Relaxed point defects in HfTi3N4 (R-3m)

Each is one defect in a periodic cell, named by the atoms that it adds and removes. Nearby atoms may have rearranged, and its site needn't be the most stable one. Unless it was free, the lattice is the bulk crystal's, which may come from another functional.

One N vacancy (Hf12N47Ti36), relaxed in r2SCAN:
95
Lattice="9.1684 5.2934 0 0 -10.5867 0 3.0561 -3.5289 -9.9315" pbc="T T T"
Hf 4.576 -11.473 -9.929
Hf 4.58 -6.166 -9.927
Hf 7.645 -6.178 -9.926
Hf 10.705 -6.184 -9.929
Hf 3.058 -3.529 -9.911
Hf 6.101 -3.526 -9.93
Hf 12.222 -3.525 -9.928
Hf 7.637 -0.883 -9.927
Hf 10.699 -0.875 -9.928
N 3.057 -12.355 -8.589
N 4.585 -9.702 -8.598
N 7.639 -9.703 -8.599
N 3.058 -7.067 -8.602
N 6.113 -7.058 -8.601
N 9.162 -7.057 -8.606
N 4.584 -4.409 -8.586
N 7.639 -4.411 -8.601
N 10.693 -4.41 -8.6
N 6.119 -1.759 -8.603
N 9.166 -1.767 -8.602
N 10.701 0.883 -8.587
Ti 3.055 -10.592 -7.371
Ti 6.099 -10.603 -7.362
Ti 4.582 -7.925 -7.36
Ti 7.656 -7.941 -7.357
Ti 10.636 -7.905 -7.408
Ti 3.054 -5.36 -7.411
Ti 6.106 -5.295 -7.366
Ti 9.179 -5.306 -7.361
Ti 7.627 -2.652 -7.361
Ti 4.643 -2.615 -7.408
Ti 10.704 -2.629 -7.363
Ti 9.172 0.006 -7.371
N 3.056 -8.822 -6.17
N 6.111 -8.823 -6.174
N 4.58 -6.169 -6.169
N 7.642 -6.175 -6.17
N 10.704 -6.18 -6.166
N 6.105 -3.53 -6.168
N 9.17 -3.527 -6.17
N 4.579 -0.89 -6.166
N 7.64 -0.882 -6.171
N 10.697 -0.873 -6.168
N 9.176 1.762 -6.166
Ti 4.581 -9.712 -4.969
Ti 3.056 -7.053 -4.957
Ti 6.11 -7.053 -4.972
Ti 9.174 -7.057 -4.965
Ti 7.634 -4.411 -4.977
Ti 10.694 -4.417 -4.973
Ti 6.109 -1.768 -4.957
Ti 9.174 -1.758 -4.97
Ti 7.643 0.886 -4.97
Ti 4.655 -4.452 -4.918
Ti 3.059 -1.686 -4.917
Ti 10.629 0.844 -4.917
N 3.054 -10.578 -3.757
N 1.529 -7.943 -3.765
N 4.585 -7.941 -3.763
N 7.643 -7.938 -3.763
N 3.055 -5.281 -3.776
N 6.12 -5.296 -3.755
N 9.166 -5.295 -3.763
N 1.538 -2.652 -3.777
N 4.572 -2.652 -3.776
N 7.641 -2.646 -3.764
N 6.115 0.001 -3.762
N 9.162 -0.006 -3.757
Ti 3.059 -8.828 -2.569
Ti 1.545 -6.175 -2.568
Ti 4.567 -6.173 -2.571
Ti 7.632 -6.173 -2.573
Ti 3.057 -3.531 -2.596
Ti 6.099 -3.513 -2.566
Ti 9.17 -3.53 -2.562
Ti 1.525 -0.895 -2.569
Ti 4.594 -0.892 -2.571
Ti 7.644 -0.877 -2.574
Ti 6.111 1.763 -2.562
Ti 9.179 1.769 -2.566
N 1.522 -9.709 -1.331
N 3.054 -7.065 -1.33
N 6.105 -7.061 -1.331
N 1.535 -4.405 -1.33
N 4.581 -4.41 -1.328
N 7.643 -4.412 -1.332
N 3.063 -1.775 -1.328
N 6.123 -1.76 -1.33
N 9.17 -1.756 -1.33
N 4.583 0.878 -1.328
N 7.641 0.887 -1.331
N 9.16 3.54 -1.333
Hf 3.055 -5.292 0
Hf 6.126 -5.299 0
Hf 6.112 0 -0.002
